Relaxed structures from a DFT study of these cases:
- In in place of one Nb atom in the top plane of the Nb(110) surface
- In in place of one Nb atom 2.2 Å below the Nb(110) surface
- In in place of one Nb atom 4.6 Å below the Nb(110) surface

They can include metastable forms, forms that only their symmetry keeps from distorting, and reference structures, such as a clean host or a free molecule. Many lattices were held, and may come from another functional. Learned potentials proposed many of the starting structures, and made any amorphous part.

A slab (1 In and 47 Nb atoms), relaxed in rev-vdW-DF2 with the first 16 atoms held:
48
Lattice="8.0564 0 0 -2.6855 7.5957 0 0 0 25.1" pbc="T T F"
Nb 4.028 0 5.5
Nb 6.714 0.949 5.5
Nb 1.343 1.899 5.5
Nb 4.028 2.848 5.5
Nb -1.343 3.798 5.5
Nb 1.343 4.747 5.5
Nb 4.028 5.697 5.5
Nb -1.343 6.646 5.5
Nb 0 0 7.826
Nb 2.686 0.949 7.826
Nb 5.371 1.899 7.826
Nb 0 2.848 7.826
Nb 2.686 3.798 7.826
Nb 5.371 4.747 7.826
Nb 0 5.697 7.826
Nb 2.686 6.646 7.826
Nb 4.028 -0.001 10.145
Nb 4.031 2.846 10.148
Nb -1.342 3.797 10.146
Nb 1.34 4.749 10.148
Nb 6.715 0.948 10.159
Nb 1.341 1.895 10.156
Nb 4.031 5.699 10.156
Nb -1.343 6.646 10.159
Nb 5.361 1.904 12.45
Nb 2.687 3.796 12.447
Nb 2.673 0.941 12.488
Nb -0.001 2.832 12.488
Nb 5.373 4.76 12.488
Nb 0.011 5.687 12.45
Nb 2.699 6.65 12.487
Nb -2.685 7.594 12.53
Nb 6.704 0.955 14.806
Nb 1.354 1.909 14.838
Nb 4.037 2.841 14.787
Nb -1.341 3.795 14.781
Nb 1.338 4.749 14.787
Nb 4.021 5.681 14.837
Nb -1.33 6.636 14.806
Nb 1.344 7.593 14.781
Nb 2.807 1.019 17.019
Nb 0.03 2.983 17.019
Nb 5.345 4.609 17.019
Nb 2.568 6.573 17.019
Nb 5.449 1.842 17.05
Nb 2.687 3.795 17.088
Nb -0.074 5.748 17.05
In 0.002 -0.001 17.397

A slab (1 In and 47 Nb atoms), relaxed in rev-vdW-DF2 with the first 16 atoms held:
48
Lattice="8.0564 0 0 -2.6855 7.5957 0 0 0 25.1" pbc="T T F"
Nb 4.028 0 5.5
Nb 6.714 0.949 5.5
Nb 1.343 1.899 5.5
Nb 4.028 2.848 5.5
Nb -1.343 3.798 5.5
Nb 1.343 4.747 5.5
Nb 4.028 5.697 5.5
Nb -1.343 6.646 5.5
Nb 0 0 7.826
Nb 2.686 0.949 7.826
Nb 5.371 1.899 7.826
Nb 0 2.848 7.826
Nb 2.686 3.798 7.826
Nb 5.371 4.747 7.826
Nb 0 5.697 7.826
Nb 2.686 6.646 7.826
Nb 4.006 0.015 10.125
Nb 1.343 1.898 10.146
Nb -1.32 3.782 10.125
Nb 4.029 5.696 10.149
Nb 6.713 0.942 10.171
Nb 4.029 2.855 10.171
Nb 1.35 4.75 10.171
Nb -1.349 6.643 10.171
Nb 5.406 4.721 12.406
Nb 2.652 6.669 12.407
Nb 2.677 0.954 12.504
Nb 5.372 1.897 12.479
Nb 0.01 2.84 12.504
Nb 2.698 3.813 12.506
Nb 0.001 5.695 12.479
Nb 5.36 7.577 12.506
Nb 6.703 0.997 14.84
Nb 1.344 1.896 14.845
Nb 4.041 2.796 14.839
Nb 6.666 3.83 14.827
Nb 1.293 4.739 14.84
In 4.029 5.694 14.797
Nb -1.291 6.649 14.84
Nb 1.394 7.558 14.827
Nb 2.684 0.949 17.041
Nb 0.006 2.843 17.041
Nb 5.373 1.896 17.11
Nb 2.715 3.834 17.06
Nb 0.002 5.693 17.11
Nb 5.344 7.552 17.06
Nb 5.422 4.71 17.164
Nb 2.639 6.678 17.164

A slab (1 In and 47 Nb atoms), relaxed in rev-vdW-DF2 with the first 16 atoms held:
48
Lattice="8.0564 0 0 -2.6855 7.5957 0 0 0 25.1" pbc="T T F"
Nb 4.028 0 5.5
Nb 6.714 0.949 5.5
Nb 1.343 1.899 5.5
Nb 4.028 2.848 5.5
Nb -1.343 3.798 5.5
Nb 1.343 4.747 5.5
Nb 4.028 5.697 5.5
Nb -1.343 6.646 5.5
Nb 0 0 7.826
Nb 2.686 0.949 7.826
Nb 5.371 1.899 7.826
Nb 0 2.848 7.826
Nb 2.686 3.798 7.826
Nb 5.371 4.747 7.826
Nb 0 5.697 7.826
Nb 2.686 6.646 7.826
Nb 6.739 0.932 10.096
Nb 4.003 2.866 10.096
Nb 4.032 0.006 10.169
Nb 1.343 1.899 10.16
Nb 6.709 3.792 10.168
Nb 1.342 4.748 10.182
Nb 4.028 5.697 10.16
Nb -1.342 6.645 10.182
Nb 8 0.039 12.505
Nb 2.609 0.924 12.505
In 5.37 1.898 12.518
Nb 0.076 2.872 12.504
Nb 2.741 3.757 12.505
Nb 5.368 4.826 12.505
Nb 0 5.696 12.503
Nb 2.687 6.565 12.504
Nb 4.034 0.008 14.83
Nb 6.707 3.787 14.83
Nb 1.337 4.75 14.839
Nb -1.337 6.641 14.838
Nb 6.741 0.929 14.932
Nb 1.342 1.898 14.856
Nb 4 2.866 14.933
Nb 4.028 5.695 14.857
Nb 2.69 0.938 17.079
Nb 5.371 1.897 17.098
Nb -0.005 2.857 17.079
Nb 2.636 3.831 17.138
Nb 5.382 4.744 17.079
Nb 0 5.696 17.134
Nb 2.674 6.646 17.079
Nb -2.636 7.559 17.139
